Relaxed point defects in Lu2Sn2S5 (P-3m1)

Each is one defect in a periodic cell, named by the atoms that it adds and removes. Nearby atoms may have rearranged, and its site needn't be the most stable one. Unless it was free, the lattice is the bulk crystal's, which may come from another functional.

One S vacancy (Lu14S34Sn14), relaxed in HSE06+D3(BJ):
62
Lattice="-7.879 -6.8234 0 9.8487 -3.4117 0 0 0 15.6213" pbc="T T T"
S 3.903 -6.915 0.024
S 6.007 -3.397 0.024
S 1.908 -3.334 0.024
Sn 1.978 -8.107 1.581
Sn 8.001 -4.469 1.581
Sn 1.839 -1.071 1.581
Sn -1.974 -7.971 1.722
Sn -3.947 -4.54 1.722
Sn 0.011 -4.547 1.722
Sn 3.939 -4.549 1.752
S -0.055 -9.072 3.44
S -5.859 -5.652 3.44
S 1.989 -5.691 3.403
S 5.904 -5.667 3.403
S 0.005 -2.335 3.44
S 3.925 -2.289 3.403
S -1.97 -5.686 3.468
Lu 0 0 5.135
Lu -3.941 -6.81 5.168
Lu -0.011 -6.831 5.168
Lu 3.949 -6.82 5.154
Lu -1.957 -3.418 5.168
Lu 1.968 -3.422 5.154
Lu 5.901 -3.405 5.154
S 1.975 -7.97 6.325
S 3.939 -4.549 6.342
S 7.884 -4.54 6.325
S 1.959 -1.137 6.325
S -1.979 -7.963 6.355
S 0.007 -4.556 6.355
S -3.937 -4.54 6.355
S 0.01 -9.098 9.296
S -5.914 -5.695 9.296
S -1.97 -5.686 9.279
S 1.963 -5.679 9.267
S 5.906 -5.696 9.267
S -0.005 -2.265 9.296
S 3.949 -2.272 9.267
Lu -3.932 -6.83 10.467
Lu 0.002 -6.813 10.467
Lu 3.927 -6.817 10.453
Lu -1.98 -3.415 10.467
Lu 1.981 -3.404 10.453
Lu 5.91 -3.425 10.453
Lu 0 0 10.486
S -1.955 -7.946 12.219
S 1.965 -7.9 12.181
S -3.934 -4.568 12.219
S 7.829 -4.583 12.181
S -0.019 -4.544 12.219
S 3.939 -4.549 12.153
S 2.024 -1.163 12.181
Sn -1.97 -5.686 13.869
Sn 1.958 -5.688 13.9
Sn 5.916 -5.695 13.9
Sn 3.944 -2.264 13.9
Sn 0.131 -9.164 14.04
Sn -6.032 -5.767 14.04
Sn -0.008 -2.128 14.04
S 0.061 -6.901 15.598
S -4.037 -6.838 15.598
S -1.933 -3.32 15.598
